Relaxed structures: VN on InAs(110)

The contact is strained to fit the semiconductor's face, in one or more orientations, and the learned potential PET-MAD chose the terminations. DFT then relaxed each cell, with the semiconductor's middle held.

A periodic cell with two interfaces (As54In52N75V80), relaxed in r2SCAN:
261
Lattice="-8.6379 0 0 -4.319 -12.2159 0 0.1021 -1.399 42.1019" pbc="T T T"
In -8.638 -12.216 1.08
In -4.319 -12.216 1.08
As -10.797 -10.689 1.08
As -6.478 -10.689 1.08
In -8.638 -6.108 1.08
In -4.319 -6.108 1.08
As -6.478 -4.581 1.08
As -2.159 -4.581 1.08
In -10.797 -9.162 3.239
In -6.478 -9.162 3.239
As -8.638 -7.635 3.239
As -4.319 -7.635 3.239
In -6.478 -3.054 3.239
In -2.16 -3.054 3.239
As -8.638 -1.527 3.239
As -4.319 -1.527 3.239
In -8.638 -12.216 5.399
In -4.319 -12.216 5.399
As -10.797 -10.689 5.399
As -6.478 -10.689 5.399
In -8.638 -6.108 5.399
In -4.319 -6.108 5.399
As -6.478 -4.581 5.399
As -2.159 -4.581 5.399
In -10.793 -9.137 7.549
As -4.338 -1.569 7.522
In -6.455 -9.15 7.559
As -8.623 -7.616 7.55
As -4.307 -7.58 7.604
In -6.499 -3.066 7.563
In -2.165 -3.048 7.554
As -8.645 -1.537 7.56
As -10.768 -10.796 9.615
As -6.494 -10.84 9.612
In -8.676 -5.99 9.638
In -8.641 -12.34 9.718
In -4.282 -12.293 9.771
In -4.312 -5.995 9.772
As -6.494 -4.495 9.798
As -2.159 -4.447 9.799
In -6.683 -9.184 11.598
As -8.79 -7.637 11.647
In -10.872 -9.247 11.705
As -4.437 -7.807 11.661
In -1.884 -2.869 11.949
In -6.547 -2.926 11.965
As -4.228 -1.538 11.988
As -8.518 -1.179 12.168
In -8.438 -12.218 14.137
In -8.871 -6.824 14.145
As -10.961 -10.182 14.236
As -6.818 -4.45 14.247
As -9.902 -4.309 14.161
As -6.758 -9.623 14.251
In -4.727 -7.693 14.265
As -3.889 -4.594 14.294
In -4.396 -12.086 14.935
V -8.22 -8.639 16.109
V -6.832 -6.15 16.191
V -8.271 -3.716 16.182
V -5.429 -3.744 16.213
V -9.822 -11.155 16.275
V -6.731 -11.124 16.277
V -11.18 -8.665 16.27
V -3.914 -6.18 16.283
V -2.548 -3.74 16.322
N -8.297 -10.324 17.063
N -9.759 -7.84 17.119
N -6.874 -7.831 17.133
N -8.295 -5.359 17.1
N -9.771 -12.741 17.161
N -6.798 -12.72 17.192
N -5.376 -10.31 17.16
N -3.952 -7.881 17.243
N -5.384 -5.357 17.227
N -2.482 -5.317 17.222
N -6.841 -2.911 17.216
N -3.975 -2.903 17.239
N -1.08 -2.933 17.237
N -12.57 -12.719 17.305
N -11.221 -10.249 17.267
V -8.41 -7.015 18.228
V -5.226 -12.002 18.312
V -8.363 -11.903 18.347
V -4.173 -9.58 18.296
V -9.686 -9.499 18.341
V -5.382 -7.067 18.281
V -2.551 -6.897 18.31
V -5.339 -1.966 18.276
V -2.542 -1.908 18.317
V -11.153 -11.836 18.385
V -6.857 -9.452 18.377
V -9.537 -4.631 18.409
V -6.891 -4.56 18.434
V -8.295 -2.206 18.357
V -3.92 -4.533 18.516
N -6.847 -11.087 19.453
N -11.119 -8.623 19.53
N -6.848 -6.279 19.464
N -2.485 -3.723 19.508
N -3.966 -11.079 19.634
N -8.281 -8.601 19.587
N -5.419 -8.644 19.597
N -9.727 -6.209 19.644
N -3.975 -6.225 19.637
N -5.431 -3.755 19.647
N -6.811 -1.305 19.56
N -3.969 -1.304 19.618
N -1.065 -1.322 19.618
N -9.694 -11.089 19.651
N -8.256 -3.77 19.691
V -8.136 -10.275 20.724
V -6.807 -12.522 20.772
V -5.59 -10.32 20.829
V -11.145 -10.106 20.817
V -3.768 -7.904 20.843
V -6.856 -7.696 20.837
V -8.112 -5.492 20.788
V -5.559 -5.475 20.784
V -2.549 -5.213 20.838
V -3.888 -3.05 20.834
V -12.441 -12.819 20.89
V -9.745 -12.796 20.887
V -9.753 -7.841 20.87
V -1.268 -3.043 20.855
V -6.836 -2.778 20.915
N -11.19 -11.878 22.014
N -8.255 -11.89 22
N -5.373 -11.937 21.965
N -9.714 -9.534 21.989
N -4 -9.512 22.006
N -5.396 -7.093 22.013
N -2.604 -6.98 22.013
N -9.686 -4.675 22.014
N -4.026 -4.61 22.021
N -6.879 -4.542 22.001
N -8.418 -2.162 22.039
N -2.574 -2.073 22.02
N -6.911 -9.457 22.058
N -8.268 -7.014 22.082
N -5.379 -2.217 22.081
V -2.465 -3.775 23.123
V -6.909 -1.364 23.125
V -9.756 -11.276 23.161
V -6.748 -11.178 23.248
V -5.441 -8.803 23.191
V -11.121 -8.633 23.191
V -8.537 -8.633 23.199
V -9.833 -6.405 23.177
V -6.727 -6.136 23.234
V -8.346 -3.796 23.214
V -4.113 -1.267 23.214
V -4.134 -11.116 23.256
V -4.201 -6.119 23.265
V -5.459 -3.988 23.266
V -1.225 -1.229 23.308
N -12.593 -12.766 24.431
N -11.211 -10.334 24.384
N -8.35 -10.287 24.408
N -6.877 -7.868 24.426
N -4.019 -7.863 24.36
N -8.357 -5.408 24.415
N -2.583 -5.412 24.428
N -6.887 -2.958 24.448
N -4.017 -3.004 24.449
N -1.138 -2.935 24.442
N -9.819 -12.788 24.492
N -7.023 -12.761 24.483
N -5.462 -10.248 24.503
N -9.792 -7.883 24.533
N -5.487 -5.41 24.622
V -5.462 -11.958 25.397
V -3.968 -9.423 25.642
V -2.635 -7.102 25.641
V -11.147 -11.882 25.659
V -8.467 -11.831 25.738
V -9.808 -9.599 25.673
V -5.444 -7.145 25.691
V -8.164 -6.961 25.701
V -3.953 -4.604 25.694
V -9.774 -4.543 25.663
V -7.058 -4.517 25.736
V -8.313 -2.203 25.708
V -2.642 -2.239 25.717
V -7.085 -9.375 25.759
V -5.428 -2.263 25.755
N -6.887 -11.108 26.77
N -4.058 -11.14 26.822
N -5.473 -8.702 26.824
N -9.792 -6.248 26.772
N -6.901 -6.244 26.832
N -4.047 -1.301 26.82
N -11.178 -8.721 26.881
N -8.32 -8.677 26.859
N -4.04 -6.21 26.917
N -5.495 -3.829 26.866
N -2.657 -3.777 26.881
N -1.169 -1.306 26.862
N -9.713 -11.066 26.986
N -8.387 -3.84 26.988
N -6.914 -1.369 26.956
V -9.711 -7.843 27.704
V -6.927 -12.642 27.785
V -5.474 -10.319 27.798
V -3.967 -7.888 27.835
V -5.607 -5.443 27.768
V -2.52 -5.447 27.801
V -1.177 -3.01 27.789
V -9.805 -12.746 27.877
V -11.227 -10.436 27.883
V -6.922 -3.063 27.929
V -12.698 -12.705 28.109
As -2.37 -7.183 29.733
As -5.916 -11.768 29.822
In -7.972 -7.435 29.823
As -2.288 -4.067 29.815
In -4.333 -2.188 29.755
As -10.926 -11.807 29.881
As -6.756 -4.92 29.869
In -4.786 -8.704 30.148
In -8.418 -2.187 30.213
In -10.613 -10.51 32.221
As -8.4 -9.013 32.156
In -6.428 -10.791 32.39
In -6.281 -4.387 32.449
As -4.256 -2.73 32.42
In -2.11 -4.27 32.488
As -4.278 -9.264 32.597
As -8.486 -2.929 32.665
In -8.511 -7.622 34.443
As -10.683 -11.964 34.489
As -6.389 -6.015 34.522
As -2.023 -6.015 34.484
As -6.437 -12.159 34.612
In -4.214 -7.481 34.559
In -4.321 -1.358 34.621
In -8.496 -1.268 34.649
In -10.695 -10.561 36.703
In -6.376 -10.561 36.703
As -8.536 -9.034 36.703
As -4.217 -9.034 36.703
In -6.376 -4.453 36.703
In -2.057 -4.453 36.703
As -8.536 -2.926 36.703
As -4.217 -2.926 36.703
As -10.695 -12.088 38.863
As -6.376 -12.088 38.863
In -8.536 -7.507 38.863
In -4.217 -7.507 38.863
As -6.376 -5.98 38.863
As -2.057 -5.98 38.863
In -8.536 -1.399 38.863
In -4.217 -1.399 38.863
In -10.695 -10.561 41.022
In -6.376 -10.561 41.022
As -8.536 -9.034 41.022
As -4.217 -9.034 41.022
In -6.376 -4.453 41.022
In -2.057 -4.453 41.022
As -8.536 -2.926 41.022
As -4.217 -2.926 41.022

A periodic cell with two interfaces (As52In53N77V79), relaxed in r2SCAN:
261
Lattice="8.6379 0 0 0 12.2159 0 -0.8965 -5.6579 41.867" pbc="T T T"
In 0 0 1.08
In 4.319 0 1.08
As 2.16 1.527 1.08
As 6.478 1.527 1.08
In 0 6.108 1.08
In 4.319 6.108 1.08
As 2.16 7.635 1.08
As 6.478 7.635 1.08
In 2.16 3.054 3.239
In 6.478 3.054 3.239
As 0 4.581 3.239
As 4.319 4.581 3.239
In 2.16 9.162 3.239
In 6.478 9.162 3.239
As 0 10.689 3.239
As 4.319 10.689 3.239
In 0 0 5.399
In 4.319 0 5.399
As 2.159 1.527 5.399
As 6.478 1.527 5.399
In 0 6.108 5.399
In 4.319 6.108 5.399
As 2.159 7.635 5.399
As 6.478 7.635 5.399
In 2.19 3.094 7.533
In 6.446 3.159 7.474
As 0.022 10.6 7.474
As 0.017 4.613 7.601
As 4.302 4.675 7.611
In 2.182 9.075 7.615
In 6.464 9.127 7.603
As 4.301 10.651 7.556
As 6.409 1.408 9.445
In 0.027 0.07 9.462
As 2.184 1.549 9.675
In 4.261 -0.126 9.77
In -0.02 6.112 9.809
As 6.495 7.664 9.829
In 4.36 6.114 9.873
As 2.168 7.636 9.872
In 6.662 2.899 11.504
As -0.14 -1.303 11.631
In 2.13 2.998 11.896
In 2.014 9.427 11.867
As 4.428 -1.613 11.976
As 4.392 4.473 11.967
As -0.066 4.666 12.05
In 6.656 9.007 12.145
In 4.729 0.319 13.774
In 6.427 4.862 13.932
In 0.234 -0.231 14.011
As 2.356 1.427 13.998
As 6.862 1.834 14.035
In 2.623 5.863 14.024
As 4.783 7.588 14.119
As 0.65 8.675 14.148
V 7.046 8.062 14.937
N 5.499 -0.149 16.079
N 7.508 6.739 16.119
N 6.595 9.384 16.084
V 0.145 -2.073 16.23
N 1.892 -1.359 16.159
N 4.618 2.622 16.151
N -0.163 4.043 16.232
V 7.32 0.554 16.278
V 6.426 3.231 16.293
N 3.639 5.318 16.254
V 5.451 6.049 16.294
V 0.871 7.522 16.285
N 2.734 8.003 16.272
N 0.774 1.259 16.37
V 2.845 1.991 16.393
V 4.552 8.607 16.353
V 3.667 -0.763 16.478
V 1.77 4.712 16.48
V 6.128 -1.568 17.34
V 0.318 2.66 17.369
V 7.941 5.505 17.443
V 5.188 1.244 17.517
V 2.272 9.42 17.507
N 7.983 -0.791 17.585
V 1.256 -0.082 17.645
V 4.113 3.919 17.578
N 6.047 4.671 17.628
V 7.022 8.03 17.631
N 4.203 -2.129 17.711
N 3.209 0.635 17.717
N 7.08 1.934 17.667
N 2.191 3.279 17.731
N 1.246 6.045 17.706
V 3.208 6.676 17.695
N 5.084 7.411 17.708
N 0.337 8.743 17.681
N 4.719 2.619 18.998
N -0.191 4.016 18.988
N 6.627 9.499 18.988
N 1.808 -1.468 19.097
N 5.599 -0.095 19.093
N 0.821 1.293 19.139
V 5.578 6.059 19.063
N 7.504 6.692 19.109
N 2.76 8.129 19.094
V -0.11 -1.922 19.176
V 3.682 -0.725 19.16
V 7.612 0.471 19.191
V 6.653 3.36 19.184
V 1.622 4.644 19.204
N 3.619 5.298 19.158
V 0.892 7.337 19.234
V 2.806 2.034 19.317
V 4.772 8.842 19.303
V 6.043 -1.543 20.505
V 1.123 -0.184 20.466
V 4.996 1.393 20.494
N 7.007 1.91 20.546
V 0.223 2.774 20.535
V 4.105 3.825 20.498
V 3.018 6.764 20.506
V 6.87 8.171 20.5
N 3.138 0.543 20.623
N 6.033 4.636 20.592
V 7.993 5.137 20.585
N 5.036 7.325 20.581
N 0.259 8.731 20.551
V 2.193 9.371 20.603
N 4.113 -2.117 20.673
N 7.912 -0.819 20.724
N 2.156 3.34 20.689
N 1.203 5.976 20.689
N 5.589 -0.063 21.923
N 3.687 5.332 21.947
N 7.481 6.707 21.945
N 1.723 -1.402 22.037
N 0.757 1.278 21.996
N 6.536 -2.833 22.089
V -0.083 -2.319 22.133
V 7.475 0.695 22.141
V 2.717 1.861 22.071
N 4.576 2.624 22.096
V 6.554 3.11 22.092
N -0.221 3.992 22.118
V 5.59 6.114 22.117
V 0.692 7.473 22.132
N 2.674 7.99 22.09
V 4.679 8.594 22.126
V 3.737 -0.701 22.195
V 1.849 4.715 22.289
V 2.05 -2.829 23.349
V 5.965 -1.35 23.417
V 0.122 2.552 23.425
N 4.075 -2.153 23.516
V 1.14 -0.01 23.529
V 5.014 1.143 23.466
V 4.018 4.153 23.529
N 5.98 4.63 23.498
V 7.775 5.481 23.534
V 3.101 6.449 23.507
V 6.923 7.902 23.485
N 7.934 -0.809 23.556
N 3.098 0.544 23.589
N 2.135 3.282 23.586
N 1.141 6.012 23.631
N 5.011 7.274 23.635
N 6.901 1.871 23.652
N 0.212 8.649 23.69
N 6.483 -2.826 24.912
N 1.709 -1.495 24.943
N 4.526 2.573 24.909
N -0.259 4.003 24.927
N 2.651 8 24.882
N 5.52 -0.121 25.005
N 0.65 1.321 25.02
V 2.6 1.846 24.97
V 6.459 3.34 25.035
V 4.517 8.717 24.992
V -0.216 -2.157 25.131
V 7.512 0.409 25.148
N 3.603 5.277 25.141
V 5.585 5.825 25.127
N 7.446 6.67 25.122
V 3.608 -0.828 25.186
V 1.654 4.657 25.152
V 0.801 7.3 25.197
V 1.192 -0.166 26.198
V 4.936 1.355 26.249
V 2.257 -2.943 26.322
V 6.098 -1.595 26.321
N 6.866 1.883 26.449
V 0.03 2.74 26.375
V 6.891 8.134 26.382
N 4.133 -2.113 26.472
N 3.069 0.506 26.501
V 7.874 5.139 26.491
V 3.155 6.82 26.455
N 5.068 7.379 26.472
N 0.278 -3.493 26.599
N 7.935 -0.747 26.607
N 2.081 3.256 26.565
N 5.911 4.588 26.558
N 1.128 5.98 26.687
V 3.895 4.186 26.826
V 4.678 -3.448 27.72
V 2.809 1.918 27.687
V 6.419 3.178 27.721
V -0.453 -2.165 27.822
N 4.505 2.575 27.769
N 6.443 -2.736 27.937
V 1.27 4.484 27.869
V 1.066 7.536 27.917
N 2.806 8.154 27.921
N 3.431 5.316 27.994
N -0.459 3.852 28.062
In 2.251 -1.371 28.765
In 7.361 6.647 29.551
In -0.5 0.097 29.844
As 1.552 2.074 29.833
As 0.441 -3.407 29.944
In 2.812 6.334 29.935
As 6.158 1.902 29.994
As 5.018 7.891 30.087
In 3.871 0.538 30.198
As 7.811 5.174 31.908
In 5.554 -2.693 32.125
In 1.241 3.5 32.13
In 5.767 3.522 32.078
As 3.453 4.897 32.107
As 7.666 -1.052 32.237
In 1.222 -2.464 32.343
As 3.472 -1.036 32.291
In 3.474 6.484 34.248
In 7.759 6.508 34.23
As 1.309 -4.191 34.317
As 5.606 -4.169 34.318
In 7.669 0.478 34.349
As 1.201 1.977 34.298
As 5.568 2.053 34.291
In 3.416 0.531 34.38
In 1.263 -2.604 36.468
In 5.582 -2.604 36.468
As 3.422 -1.077 36.468
As 7.741 -1.077 36.468
In 1.263 3.504 36.468
In 5.582 3.504 36.468
As 3.422 5.031 36.468
As 7.741 5.031 36.468
As 1.263 -4.131 38.628
As 5.582 -4.131 38.628
In 3.422 0.45 38.628
In 7.741 0.45 38.628
As 1.263 1.977 38.628
As 5.582 1.977 38.628
In 3.422 6.558 38.628
In 7.741 6.558 38.628
In 1.263 -2.604 40.787
In 5.582 -2.604 40.787
As 3.422 -1.077 40.787
As 7.741 -1.077 40.787
In 1.263 3.504 40.787
In 5.582 3.504 40.787
As 3.422 5.031 40.787
As 7.741 5.031 40.787

A periodic cell with two interfaces (As38In37N55V58), relaxed in r2SCAN:
188
Lattice="4.319 6.1079 0 -8.6379 6.1079 0 0.282 3.5821 39.687" pbc="T T T"
In -4.319 6.108 1.08
In 0 6.108 1.08
As -6.478 7.635 1.08
As -2.16 7.635 1.08
As 2.159 7.635 1.08
In -4.319 12.216 1.08
In -2.16 3.054 3.239
As -4.319 4.581 3.239
As 0 4.581 3.239
In -6.478 9.162 3.239
In -2.159 9.162 3.239
As -4.319 10.689 3.239
In -4.319 6.108 5.399
In 0 6.108 5.399
As -6.478 7.635 5.399
As -2.16 7.635 5.399
As 2.159 7.635 5.399
In -4.319 12.216 5.399
In -2.178 3.127 7.513
As 0.037 4.563 7.529
In -6.459 9.152 7.542
As -4.357 4.598 7.572
In -2.161 9.135 7.573
As -4.32 10.674 7.568
In 0.045 6.176 9.599
As -6.51 7.635 9.677
As -2.168 7.57 9.687
As 2.179 7.757 9.688
In -4.353 12.229 9.709
In -4.355 6.073 9.789
In -1.941 2.884 12.016
As -4.606 4.631 12.033
As 0.454 5.291 12.111
In -1.58 8.302 12.215
In -7.033 8.418 12.159
As -4.363 11.528 12.279
In -4.288 8.883 12.99
V -0.149 3.694 13.998
V -3.038 4.644 14.042
V 2.166 5.261 13.981
V -5.647 5.734 14.07
V -0.461 6.504 14.126
V -4.085 13.048 14.197
N -1.284 4.957 14.883
N -4.005 6.057 14.945
N -0.781 2.151 15.037
N 1.593 3.802 14.953
N 1.151 6.643 14.988
N -6.703 7.106 14.989
N -1.551 7.739 15.011
N 0.764 9.347 14.976
N -1.996 10.475 15.034
N -4.801 11.584 15.084
N -4.326 8.812 15.209
V -2.467 8.918 16.049
V -1.808 3.361 16.149
V -2.382 6.219 16.073
V -5.089 7.36 16.105
V -7.705 8.551 16.143
V -5.429 10.105 16.128
V -0.313 10.615 16.14
V 0.515 5.071 16.185
V 2.664 6.772 16.154
V 0.183 8.075 16.157
V -3.066 11.746 16.305
N -2.927 4.686 17.301
N -0.577 6.401 17.345
N -0.209 3.642 17.416
N 2.154 5.316 17.44
N -5.593 5.821 17.354
N -3.331 7.478 17.361
N -6.074 8.621 17.403
N -0.996 9.167 17.421
N -3.742 10.234 17.366
N -4.165 13.102 17.387
N 1.761 8.093 17.452
V -1.445 5.082 18.546
V -6.777 6.974 18.479
V -1.68 7.527 18.508
V -3.869 5.902 18.598
V -2.139 10.679 18.556
V -4.623 11.56 18.58
V 1.44 3.953 18.69
V 3.463 8.282 18.725
V -4.414 8.897 18.682
V 0.644 9.522 18.706
V 1.114 6.624 18.773
N -2.726 9.011 19.639
N -7.782 8.408 19.677
N -1.932 3.467 19.765
N 0.271 5.079 19.765
N 2.867 6.769 19.815
N -5.068 7.347 19.768
N -0.088 7.961 19.755
N -5.486 10.125 19.825
N -0.511 10.708 19.834
N -2.377 6.283 19.886
N -3.199 11.803 19.872
V -3.06 4.712 20.805
V 1.992 5.348 20.809
V 1.602 8.003 20.823
V -0.552 6.432 20.943
V -6.315 8.608 20.928
V -1.328 9.168 20.933
V -1.579 12.058 20.888
V -0.22 3.452 21.005
V -3.417 7.71 21.009
V -3.774 10.14 20.962
V -4.154 13.244 21.058
N 1.394 3.856 22.123
N -1.335 4.904 22.14
N -4.09 6.055 22.16
N 1.047 6.597 22.17
N -6.749 7.162 22.223
N -1.679 7.671 22.177
N 3.279 8.276 22.21
N -4.551 8.819 22.211
N 0.648 9.398 22.168
N -2.095 10.472 22.199
N -4.809 11.569 22.16
V -7.885 8.399 23.252
V 0.329 5.153 23.407
V -2.458 6.142 23.352
V 2.942 6.748 23.425
V 0.1 7.951 23.441
V -2.825 8.912 23.367
V 2.247 9.648 23.434
V -0.281 10.678 23.416
V -3.178 11.753 23.355
V -5.017 7.361 23.492
V -5.287 10.145 23.528
N 2.069 5.287 24.415
N 1.745 8.04 24.526
N -6.184 8.648 24.54
N -1.13 9.164 24.467
N -0.242 3.586 24.567
N -0.667 6.435 24.575
N -3.428 7.515 24.603
N -3.788 10.256 24.585
N -1.409 11.947 24.562
N -4.123 13.031 24.597
N -3.1 4.678 24.684
V -2.172 10.421 25.448
V 1.11 6.545 25.514
V -1.768 7.646 25.505
V -7.199 9.972 25.508
V -2.491 13.262 25.505
V -1.413 4.888 25.55
V -4.033 6.033 25.62
V 3.356 8.171 25.558
In -4.206 9.614 27.294
As -5.656 12.206 27.28
As 0.46 5.219 27.544
As -2.472 6.333 27.459
In -0.261 8.913 27.462
As 2.405 9.441 27.496
As -1.612 11.821 27.477
In -7.75 8.54 27.8
In 2.388 6.752 29.849
As -4.116 8.39 29.877
As 0.142 8.175 30.006
In -2.039 6.763 30.115
In -1.674 12.658 30.094
As -3.904 14.053 30.247
As -1.903 5.068 32.123
In -4.112 9.72 32.134
As -6.21 11.318 32.061
In 0.339 3.64 32.154
In 0.284 9.65 32.153
As -1.861 11.132 32.199
In -1.878 6.636 34.288
In 2.442 6.636 34.288
As -4.037 8.163 34.288
As 0.282 8.163 34.288
In -1.878 12.744 34.288
As -4.037 14.271 34.288
In 0.282 3.582 36.448
As -1.878 5.109 36.448
In -4.037 9.69 36.448
In 0.282 9.69 36.448
As -6.196 11.217 36.448
As -1.878 11.217 36.448
In -1.878 6.636 38.607
In 2.442 6.636 38.607
As -4.037 8.163 38.607
As 0.282 8.163 38.607
In -1.878 12.744 38.607
As -4.037 14.271 38.607
